Relaxed surfaces of NaInO2 (R-3m)

Miller indices refer to the conventional cell with roughly a = 3.3 Å, c = 16.3 Å. A slab's termination, or an adsorbate's site, needn't be the most stable one. Unless it was free, the lattice is the bulk crystal's, which may come from another functional.

A (10-14) slab (7 In, 7 Na and 14 O atoms), relaxed in r2SCAN:
28
Lattice="3.2408 0 0 0 6.6008 0 0 0 28.9117" pbc="T T F"
Na 1.62 1.835 7.422
O 0 3.669 7.413
In 1.62 5.039 7.601
O 0 6.549 7.606
In 0 0.121 9.825
Na 0 3.402 9.847
O 1.62 5.229 9.77
O 1.62 1.605 9.923
O 0 0.227 12.031
In 1.62 1.708 12.143
Na 1.62 5.012 12.147
O 0 3.197 12.254
O 1.62 1.81 14.347
Na 0 0 14.456
In 0 3.3 14.456
O 1.62 4.791 14.565
O 0 3.404 16.658
Na 1.62 1.589 16.764
In 1.62 4.893 16.769
O 0 6.374 16.88
O 1.62 4.995 18.989
O 1.62 1.372 19.142
Na 0 3.199 19.065
In 0 6.479 19.087
O 0 0.052 21.305
In 1.62 1.562 21.31
O 0 2.931 21.499
Na 1.62 4.766 21.489

A (10-17) slab (14 In, 14 Na and 28 O atoms), relaxed in r2SCAN:
56
Lattice="6.4817 0 0 -1.6204 8.512 0 0 0 27.3703" pbc="T T F"
Na 4.863 8.102 7.425
O -0.043 6.627 8.029
O 3.287 6.627 8.029
In 1.621 5.27 8.4
In 4.864 5.181 8.479
O 0.023 3.841 8.619
O 3.22 3.854 8.638
Na 1.65 2.211 9.2
Na 4.825 2.183 9.2
O -0.001 0.442 9.685
O 3.242 0.459 9.813
In 0.015 7.499 10.066
In 3.227 7.495 10.067
O 1.62 6.044 10.442
O 4.864 6.05 10.475
Na 0.015 4.328 11.044
Na 3.227 4.332 11.049
O 1.615 2.613 11.59
O 4.867 2.616 11.58
In 0 1.148 11.856
In 3.241 1.146 11.883
O -0.014 8.206 12.165
O 3.255 8.205 12.168
Na 1.614 6.488 12.796
Na 4.868 6.49 12.796
O 0.004 4.768 13.406
O 3.237 4.764 13.4
In 1.615 3.298 13.691
In 4.866 3.306 13.679
O -0.004 1.835 13.965
O 3.244 1.839 13.97
Na 1.614 0.114 14.575
Na 4.868 0.115 14.575
O 1.606 6.911 15.202
O 4.875 6.909 15.205
In 0 5.456 15.514
In 3.24 5.457 15.487
O 1.615 3.987 15.791
O 4.867 3.99 15.781
Na -0.015 2.276 16.326
Na 3.255 2.271 16.322
O 1.618 0.553 16.895
O 4.862 0.56 16.928
In 1.634 7.62 17.303
In 4.846 7.616 17.305
O 3.239 6.145 17.558
O 0.001 6.161 17.685
Na 1.657 4.42 18.17
Na 4.831 4.393 18.17
O 3.262 2.75 18.732
O -0.023 2.763 18.751
In 1.618 1.423 18.891
In 4.861 1.333 18.971
O -1.577 8.489 19.341
O 1.574 8.488 19.342
Na -0.002 7.014 19.945
